Relaxed crystal structures

Y3C (P-3m1), relaxed in rev-vdW-DF2:
{"group": "P-3m1", "cell": {"a": 3.578, "c": 9}, "sites": [["C", "1a", 0, 0, 0], ["Y", "1b", 0, 0, 0.5], ["Y", "2d", "1/3", "2/3", 0.1492]]}

Dy3P2 (P-3m1), relaxed in rev-vdW-DF2:
{"group": "P-3m1", "cell": {"a": 3.939, "c": 9.347}, "sites": [["Dy", "1a", 0, 0, 0], ["Dy", "2d", "1/3", "2/3", 0.3366], ["P", "2d", "1/3", "2/3", 0.8239]]}
